Relaxed structures: R3m MoS2(0001) on R-3c AlF3(0001)

9 cells of MoS2(0001) on 4 of AlF3(0001), with [2-1-10] along [1-210]; the film is strained by +0.6% and +0.6% in the plane and +0.1% along its normal. The learned potential PET-MAD placed the film on the substrate, for up to three pairs of terminations. DFT then relaxed up to 6 Å on each side of the interface, with the rest of the substrate held and the rest of the film rigid, and the same atoms of each slab alone.

The interface (36 Al, 108 F, 36 Mo and 72 S atoms), relaxed in r2SCAN+rVV10:
252
Lattice="-9.5902 0 0 4.7951 -8.3054 0 0 0 57.6" pbc="T T F"
F -2.363 -6.904 6.947
F -4.76 -2.751 6.947
F 2.723 -6.011 7.156
F 0.325 -1.858 7.156
F 1.335 -8.228 7.545
F -1.063 -4.075 7.545
Al 2.224 -7.052 8.332
Al -0.174 -2.899 8.332
Al -2.379 -6.89 8.558
Al -4.777 -2.737 8.558
F -4.333 -4.217 9.349
F -6.731 -0.065 9.349
F -3.902 -6.656 9.361
F 0.884 -6.622 9.444
F -6.3 -2.504 9.361
F -1.514 -2.469 9.444
F 2.954 -8.279 9.473
F 3.282 -5.855 9.533
F -1.46 -5.789 9.506
F 0.557 -4.127 9.473
F 0.885 -1.702 9.533
F -3.857 -1.637 9.506
Al -4.873 -5.567 10.486
Al 0.04 -5.494 10.511
Al -7.271 -1.414 10.486
Al -2.357 -1.341 10.511
F -0.502 -6.91 11.528
F -3.378 -5.261 11.498
F -5.736 -4.387 11.533
F -2.899 -2.757 11.528
F -5.776 -1.108 11.498
F -8.133 -0.234 11.533
F -5.273 -6.929 11.565
F 1.463 -5.271 11.564
F -0.949 -4.408 11.55
F -7.67 -2.777 11.565
F -0.934 -1.119 11.564
F -3.347 -0.256 11.55
Al -0.01 -8.302 12.575
Al -7.184 -4.154 12.598
Al -2.408 -4.149 12.575
Al -9.582 -0.001 12.598
F -1.441 -8.033 13.629
F 3.354 -8.033 13.629
F -3.839 -7.194 13.629
F 0.956 -7.194 13.629
F -1.913 -5.537 13.629
F 2.882 -5.537 13.629
F -3.839 -3.88 13.629
F 0.956 -3.88 13.629
F -6.236 -3.041 13.629
F -1.441 -3.041 13.629
F -4.311 -1.384 13.629
F 0.484 -1.384 13.629
Al -2.398 -6.921 14.669
Al 2.398 -6.921 14.669
Al -4.795 -2.768 14.669
Al 0 -2.768 14.669
F -0.957 -6.649 15.709
F 3.839 -6.649 15.709
F -3.354 -5.809 15.709
F 1.441 -5.809 15.709
F -5.28 -4.153 15.709
F -0.485 -4.153 15.709
F -3.354 -2.496 15.709
F 1.441 -2.496 15.709
F -5.752 -1.657 15.709
F -0.957 -1.657 15.709
F -7.677 0 15.709
F -2.882 0 15.709
Al -4.795 -5.537 16.749
Al 0 -5.537 16.749
Al -7.193 -1.384 16.749
Al -2.398 -1.384 16.749
F -4.311 -6.921 17.789
F 0.484 -6.921 17.789
F -6.236 -5.264 17.789
F -1.441 -5.264 17.789
F -3.839 -4.425 17.789
F 0.957 -4.425 17.789
F -6.708 -2.768 17.789
F -1.913 -2.768 17.789
F -8.634 -1.112 17.789
F -3.839 -1.112 17.789
F -6.236 -0.273 17.789
F -1.441 -0.273 17.789
Al -2.398 -4.153 18.829
Al 2.398 -4.153 18.829
Al -4.795 0 18.829
Al 0 0 18.829
F -3.354 -8.033 19.869
F 1.441 -8.033 19.869
F -0.957 -7.194 19.869
F 3.839 -7.194 19.869
F -2.882 -5.537 19.869
F 1.913 -5.537 19.869
F -5.752 -3.88 19.869
F -0.957 -3.88 19.869
F -3.354 -3.041 19.869
F 1.441 -3.041 19.869
F -5.28 -1.384 19.869
F -0.485 -1.384 19.869
Al -2.399 -6.922 20.898
Al 2.403 -6.917 20.929
Al -4.798 -2.771 20.898
Al 0.005 -2.766 20.928
F -3.854 -6.704 21.94
F -1.457 -5.791 21.917
F -4.299 -4.156 21.919
F -6.258 -2.548 21.932
F -1.455 -2.499 21.949
F -3.857 -1.637 21.908
F -6.702 -0.003 21.917
F 0.954 -6.644 21.969
F -6.212 -5.823 22.01
F 0.471 -4.153 21.986
F -8.609 -1.664 22
F -1.927 -0.004 21.976
Al -0.056 -5.564 23.002
Al -4.694 -5.523 22.997
Al -7.097 -1.367 22.994
Al -2.454 -1.416 22.989
F -3.242 -5.283 23.927
F -5.632 -1.132 23.902
F -0.582 -6.947 23.995
F 1.439 -5.279 24.036
F -2.985 -2.793 23.986
F -0.955 -1.14 24.007
F -5.261 -6.868 24.127
F -0.94 -4.5 24.1
F -5.668 -4.416 24.078
F -7.661 -2.711 24.118
F -3.326 -0.35 24.098
F -8.068 -0.265 24.094
Al -7.165 -4.17 24.9
Al 0.01 -0.036 24.897
Al 0.067 -8.16 25.147
Al -2.334 -3.988 25.153
F 1.063 -7.101 25.972
F -1.32 -2.93 25.957
F -5.777 -0.517 26.238
F -3.394 -4.605 26.257
F -7.095 -4.118 26.502
F -0.008 -0.051 26.501
S -3.249 -7.943 29.11
S -0.062 -7.939 29.118
S 3.125 -7.942 29.108
S -4.868 -5.181 29.104
S -1.655 -5.18 29.102
S 1.523 -5.185 29.119
S -6.458 -2.401 29.107
S -3.264 -2.402 29.096
S -0.057 -2.405 29.097
Mo -3.26 -6.096 30.65
Mo -4.859 -3.33 30.647
Mo -1.661 -3.328 30.642
Mo -0.064 -0.559 30.648
Mo -0.065 -6.101 30.667
Mo 3.127 -6.101 30.659
Mo 1.534 -3.332 30.654
Mo -6.452 -0.559 30.661
Mo -3.262 -0.56 30.658
S -3.263 -7.941 32.199
S -0.062 -7.947 32.214
S 3.135 -7.947 32.203
S -4.859 -5.174 32.198
S -1.668 -5.168 32.199
S 1.534 -5.173 32.21
S -6.455 -2.411 32.201
S -3.259 -2.412 32.195
S -0.066 -2.405 32.194
S -4.858 -7.018 35.286
S -1.661 -7.018 35.286
S 1.536 -7.018 35.286
S -6.456 -4.249 35.286
S -3.259 -4.249 35.286
S -0.063 -4.249 35.286
S -8.055 -1.481 35.286
S -4.858 -1.481 35.286
S -1.661 -1.481 35.286
Mo -3.26 -7.939 36.837
Mo -0.063 -7.939 36.837
Mo 3.134 -7.939 36.837
Mo -4.858 -5.171 36.837
Mo -1.661 -5.171 36.837
Mo 1.535 -5.171 36.837
Mo -6.456 -2.402 36.837
Mo -3.26 -2.402 36.837
Mo -0.063 -2.402 36.837
S -4.858 -7.016 38.386
S -1.661 -7.016 38.386
S 1.536 -7.016 38.386
S -6.456 -4.247 38.386
S -3.259 -4.247 38.386
S -0.063 -4.247 38.386
S -8.054 -1.479 38.386
S -4.858 -1.479 38.386
S -1.661 -1.479 38.386
S -3.26 -6.095 41.496
S -0.063 -6.095 41.496
S 3.134 -6.095 41.496
S -4.858 -3.326 41.496
S -1.661 -3.326 41.496
S 1.536 -3.326 41.496
S -6.456 -0.558 41.496
S -3.259 -0.558 41.496
S -0.063 -0.558 41.496
Mo -4.858 -7.017 43.047
Mo -1.661 -7.017 43.047
Mo 1.535 -7.017 43.047
Mo -6.456 -4.248 43.047
Mo -3.26 -4.248 43.047
Mo -0.063 -4.248 43.047
Mo -8.055 -1.48 43.047
Mo -4.858 -1.48 43.047
Mo -1.661 -1.48 43.047
S -3.259 -6.093 44.596
S -0.062 -6.093 44.596
S 3.134 -6.093 44.596
S -4.858 -3.325 44.596
S -1.661 -3.325 44.596
S 1.536 -3.325 44.596
S -6.456 -0.556 44.596
S -3.259 -0.556 44.596
S -0.062 -0.556 44.596
S -3.263 -7.938 47.631
S -0.066 -7.938 47.631
S 3.131 -7.938 47.631
S -4.861 -5.17 47.631
S -1.664 -5.17 47.631
S 1.533 -5.17 47.631
S -6.459 -2.401 47.631
S -3.263 -2.401 47.631
S -0.066 -2.401 47.631
Mo -3.261 -6.093 49.18
Mo -0.065 -6.093 49.18
Mo 3.132 -6.093 49.18
Mo -4.86 -3.324 49.18
Mo -1.663 -3.324 49.18
Mo 1.534 -3.324 49.18
Mo -6.458 -0.556 49.18
Mo -3.261 -0.556 49.18
Mo -0.065 -0.556 49.18
S -3.262 -7.937 50.729
S -0.065 -7.937 50.729
S 3.132 -7.937 50.729
S -4.86 -5.169 50.729
S -1.663 -5.169 50.729
S 1.533 -5.169 50.729
S -6.458 -2.401 50.729
S -3.262 -2.401 50.729
S -0.065 -2.401 50.729

The strained slab of R3m MoS2(0001) alone (36 Mo and 72 S atoms), relaxed in r2SCAN+rVV10:
108
Lattice="-9.5902 0 0 4.7951 -8.3054 0 0 0 35.84" pbc="T T F"
S -3.249 -7.936 7.13
S -0.051 -7.937 7.13
S 3.146 -7.936 7.13
S -4.847 -5.168 7.131
S -1.649 -5.168 7.13
S 1.547 -5.169 7.13
S -6.445 -2.399 7.13
S -3.247 -2.4 7.13
S -0.051 -2.4 7.13
Mo -3.249 -6.092 8.68
Mo -0.052 -6.092 8.68
Mo 3.145 -6.091 8.68
Mo -4.847 -3.323 8.681
Mo -1.65 -3.323 8.681
Mo 1.546 -3.323 8.68
Mo -6.445 -0.556 8.68
Mo -3.248 -0.555 8.68
Mo -0.052 -0.555 8.68
S -3.249 -7.936 10.23
S -0.052 -7.936 10.229
S 3.145 -7.935 10.229
S -4.847 -5.167 10.23
S -1.65 -5.168 10.23
S 1.547 -5.167 10.229
S -6.445 -2.399 10.23
S -3.249 -2.399 10.23
S -0.052 -2.399 10.23
S -4.847 -7.009 13.268
S -1.65 -7.009 13.268
S 1.547 -7.009 13.268
S -6.445 -4.24 13.268
S -3.249 -4.24 13.268
S -0.052 -4.24 13.268
S -8.044 -1.472 13.268
S -4.847 -1.472 13.268
S -1.65 -1.472 13.268
Mo -3.249 -7.93 14.819
Mo -0.052 -7.93 14.819
Mo 3.145 -7.93 14.819
Mo -4.847 -5.162 14.819
Mo -1.65 -5.162 14.819
Mo 1.546 -5.162 14.819
Mo -6.445 -2.393 14.819
Mo -3.249 -2.393 14.819
Mo -0.052 -2.393 14.819
S -4.847 -7.007 16.368
S -1.65 -7.007 16.368
S 1.547 -7.007 16.368
S -6.445 -4.238 16.368
S -3.248 -4.238 16.368
S -0.051 -4.238 16.368
S -8.043 -1.47 16.368
S -4.847 -1.47 16.368
S -1.65 -1.47 16.368
S -3.249 -6.086 19.477
S -0.052 -6.086 19.477
S 3.145 -6.086 19.477
S -4.847 -3.317 19.477
S -1.65 -3.317 19.477
S 1.547 -3.317 19.477
S -6.445 -0.549 19.477
S -3.249 -0.549 19.477
S -0.052 -0.549 19.477
Mo -4.847 -7.007 21.028
Mo -1.65 -7.007 21.028
Mo 1.546 -7.007 21.028
Mo -6.445 -4.239 21.028
Mo -3.249 -4.239 21.028
Mo -0.052 -4.239 21.028
Mo -8.044 -1.471 21.028
Mo -4.847 -1.471 21.028
Mo -1.65 -1.471 21.028
S -3.248 -6.084 22.578
S -0.052 -6.084 22.578
S 3.145 -6.084 22.578
S -4.847 -3.316 22.578
S -1.65 -3.316 22.578
S 1.547 -3.316 22.578
S -6.445 -0.547 22.578
S -3.248 -0.547 22.578
S -0.052 -0.547 22.578
S -3.251 -7.929 25.612
S -0.055 -7.929 25.612
S 3.142 -7.929 25.612
S -4.85 -5.16 25.612
S -1.653 -5.16 25.612
S 1.544 -5.16 25.612
S -6.448 -2.392 25.612
S -3.252 -2.392 25.612
S -0.055 -2.392 25.612
Mo -3.251 -6.084 27.161
Mo -0.054 -6.084 27.161
Mo 3.143 -6.084 27.161
Mo -4.849 -3.315 27.161
Mo -1.652 -3.315 27.161
Mo 1.545 -3.315 27.161
Mo -6.447 -0.547 27.161
Mo -3.251 -0.547 27.161
Mo -0.054 -0.547 27.161
S -3.251 -7.928 28.71
S -0.054 -7.928 28.71
S 3.143 -7.928 28.71
S -4.849 -5.16 28.71
S -1.652 -5.16 28.71
S 1.544 -5.16 28.71
S -6.448 -2.391 28.71
S -3.251 -2.391 28.71
S -0.054 -2.391 28.71

The interface (36 Al, 108 F, 36 Mo and 72 S atoms), relaxed in r2SCAN+rVV10:
252
Lattice="-9.5902 0 0 4.7951 -8.3054 0 0 0 60.48" pbc="T T F"
F 2.425 -6.735 7.458
F 0.027 -2.582 7.458
Al 2.452 -6.866 9.083
Al 0.054 -2.714 9.083
F -4.001 -6.348 9.735
F -6.399 -2.195 9.735
F 3.098 -8.258 9.843
F -1.356 -5.573 9.806
F 0.7 -4.105 9.843
F -3.754 -1.42 9.806
F 0.938 -6.662 9.851
F -6.295 -5.58 9.884
F -1.46 -2.51 9.851
F -8.692 -1.428 9.884
Al -0.079 -5.516 10.881
Al -2.476 -1.363 10.881
Al -4.809 -5.612 10.985
Al -7.207 -1.459 10.985
F 1.435 -5.284 11.93
F -3.366 -5.192 11.918
F -5.726 -4.38 11.915
F -0.963 -1.131 11.93
F -5.763 -1.04 11.918
F -8.123 -0.228 11.915
F -5.352 -6.941 11.992
F -0.512 -6.894 11.956
F -0.906 -4.34 11.997
F -7.749 -2.789 11.992
F -2.909 -2.741 11.956
F -3.304 -0.188 11.997
Al 0.009 -8.269 12.988
Al 2.387 -4.186 12.997
Al -2.388 -4.117 12.988
Al -0.01 -0.033 12.997
F -1.442 -8.03 14.04
F -3.843 -7.209 14.024
F 2.913 -5.56 14.014
F -1.931 -5.532 14.021
F -3.839 -3.878 14.04
F -6.241 -3.057 14.024
F -4.329 -1.379 14.021
F 0.515 -1.407 14.014
F 3.354 -8.067 14.06
F 0.946 -7.163 14.056
F 0.956 -3.914 14.06
F -1.452 -3.01 14.056
Al -2.398 -6.921 15.083
Al 2.398 -6.921 15.083
Al -4.795 -2.768 15.083
Al 0 -2.768 15.083
F -0.957 -6.649 16.123
F 3.839 -6.649 16.123
F -3.354 -5.809 16.123
F 1.441 -5.809 16.123
F -5.28 -4.153 16.123
F -0.485 -4.153 16.123
F -3.354 -2.496 16.123
F 1.441 -2.496 16.123
F -5.752 -1.657 16.123
F -0.957 -1.657 16.123
F -7.677 0 16.123
F -2.882 0 16.123
Al -4.795 -5.537 17.163
Al 0 -5.537 17.163
Al -7.193 -1.384 17.163
Al -2.398 -1.384 17.163
F -4.311 -6.921 18.203
F 0.484 -6.921 18.203
F -6.236 -5.264 18.203
F -1.441 -5.264 18.203
F -3.839 -4.425 18.203
F 0.957 -4.425 18.203
F -6.708 -2.768 18.203
F -1.913 -2.768 18.203
F -8.634 -1.112 18.203
F -3.839 -1.112 18.203
F -6.236 -0.273 18.203
F -1.441 -0.273 18.203
Al -2.398 -4.153 19.243
Al 2.398 -4.153 19.243
Al -4.795 0 19.243
Al 0 0 19.243
F -3.354 -8.033 20.283
F 1.441 -8.033 20.283
F -0.957 -7.194 20.283
F 3.839 -7.194 20.283
F -2.882 -5.537 20.283
F 1.913 -5.537 20.283
F -5.752 -3.88 20.283
F -0.957 -3.88 20.283
F -3.354 -3.041 20.283
F 1.441 -3.041 20.283
F -5.28 -1.384 20.283
F -0.485 -1.384 20.283
Al -2.398 -6.921 21.323
Al 2.398 -6.921 21.323
Al -4.795 -2.768 21.323
Al 0 -2.768 21.323
F 3.334 -5.779 22.336
F 0.512 -4.17 22.335
F 0.94 -1.633 22.345
F -1.886 -0.017 22.342
F -1.913 -8.298 22.367
F 0.958 -6.689 22.383
F -3.837 -6.628 22.374
F -1.423 -5.812 22.372
F -4.31 -4.147 22.361
F -6.231 -2.471 22.379
F -1.438 -2.531 22.379
F -3.824 -1.661 22.372
Al -4.832 -5.524 23.406
Al 0.035 -5.543 23.4
Al -7.223 -1.367 23.414
Al -2.365 -1.395 23.401
F -5.383 -6.922 24.38
F 1.47 -5.264 24.442
F -5.762 -4.381 24.433
F -0.913 -4.377 24.397
F -7.78 -2.768 24.382
F -0.928 -1.125 24.448
F -8.165 -0.237 24.446
F -3.296 -0.226 24.411
F -0.524 -6.908 24.499
F -3.417 -5.215 24.481
F -2.946 -2.775 24.47
F -5.803 -1.055 24.483
Al -2.328 -4.175 25.412
Al -4.71 -0.016 25.424
Al -4.786 -8.225 25.504
Al -7.177 -4.065 25.497
F 3.189 -8.2 26.491
F 0.815 -7.014 26.522
F 2.922 -5.501 26.529
F 0.793 -4.038 26.488
F -1.618 -2.855 26.487
F -4.133 -7.128 26.577
F -6.515 -2.967 26.559
F 0.488 -1.364 26.559
F -2.076 -5.237 26.655
F -4.474 -1.086 26.661
Al 2.366 -6.927 27.282
Al -0.087 -2.804 27.282
F 2.416 -6.922 28.899
F -0.169 -2.87 28.896
S -2.108 -7.53 31.502
S 1.076 -7.536 31.51
S 4.288 -7.533 31.498
S -3.706 -4.761 31.495
S -0.51 -4.763 31.497
S 2.684 -4.76 31.497
S -5.304 -1.988 31.5
S -2.108 -1.988 31.492
S 1.095 -1.983 31.508
Mo -5.305 -5.684 33.042
Mo -2.108 -5.683 33.045
Mo 1.086 -5.685 33.046
Mo -3.705 -2.914 33.043
Mo -0.509 -2.914 33.041
Mo -2.11 -0.146 33.045
Mo -6.901 -2.914 33.051
Mo -8.501 -0.143 33.054
Mo -5.309 -0.147 33.056
S -2.11 -7.523 34.599
S 1.09 -7.529 34.598
S 4.281 -7.527 34.594
S -3.707 -4.76 34.589
S -0.511 -4.758 34.591
S 2.687 -4.766 34.592
S -5.3 -1.995 34.597
S -2.107 -1.991 34.59
S 1.085 -1.992 34.596
S -3.707 -6.602 37.677
S -0.51 -6.602 37.677
S 2.686 -6.602 37.677
S -5.306 -3.834 37.677
S -2.109 -3.834 37.677
S 1.088 -3.834 37.677
S -6.904 -1.065 37.677
S -3.707 -1.065 37.677
S -0.51 -1.065 37.677
Mo -2.109 -7.524 39.228
Mo 1.088 -7.524 39.228
Mo 4.285 -7.524 39.228
Mo -3.707 -4.756 39.228
Mo -0.511 -4.756 39.228
Mo 2.686 -4.756 39.228
Mo -5.306 -1.987 39.228
Mo -2.109 -1.987 39.228
Mo 1.088 -1.987 39.228
S -3.707 -6.601 40.778
S -0.51 -6.601 40.778
S 2.687 -6.601 40.778
S -5.305 -3.832 40.778
S -2.109 -3.832 40.778
S 1.088 -3.832 40.778
S -6.904 -1.064 40.778
S -3.707 -1.064 40.778
S -0.51 -1.064 40.778
S -5.306 -5.68 43.887
S -2.109 -5.68 43.887
S 1.088 -5.68 43.887
S -6.904 -2.911 43.887
S -3.707 -2.911 43.887
S -0.511 -2.911 43.887
S -8.502 -0.143 43.887
S -5.306 -0.143 43.887
S -2.109 -0.143 43.887
Mo -3.707 -6.601 45.438
Mo -0.511 -6.601 45.438
Mo 2.686 -6.601 45.438
Mo -5.306 -3.833 45.438
Mo -2.109 -3.833 45.438
Mo 1.088 -3.833 45.438
Mo -6.904 -1.064 45.438
Mo -3.707 -1.064 45.438
Mo -0.511 -1.064 45.438
S -5.305 -5.678 46.988
S -2.109 -5.678 46.988
S 1.088 -5.678 46.988
S -6.904 -2.909 46.988
S -3.707 -2.909 46.988
S -0.51 -2.909 46.988
S -8.502 -0.141 46.988
S -5.305 -0.141 46.988
S -2.109 -0.141 46.988
S -2.112 -7.523 50.022
S 1.085 -7.523 50.022
S 4.282 -7.523 50.022
S -3.71 -4.754 50.022
S -0.514 -4.754 50.022
S 2.683 -4.754 50.022
S -5.309 -1.986 50.022
S -2.112 -1.986 50.022
S 1.085 -1.986 50.022
Mo -5.308 -5.678 51.571
Mo -2.111 -5.678 51.571
Mo 1.086 -5.678 51.571
Mo -6.906 -2.909 51.571
Mo -3.709 -2.909 51.571
Mo -0.512 -2.909 51.571
Mo -8.504 -0.141 51.571
Mo -5.308 -0.141 51.571
Mo -2.111 -0.141 51.571
S -2.111 -7.522 53.12
S 1.086 -7.522 53.12
S 4.282 -7.522 53.12
S -3.71 -4.754 53.12
S -0.513 -4.754 53.12
S 2.684 -4.754 53.12
S -5.308 -1.985 53.12
S -2.111 -1.985 53.12
S 1.086 -1.985 53.12
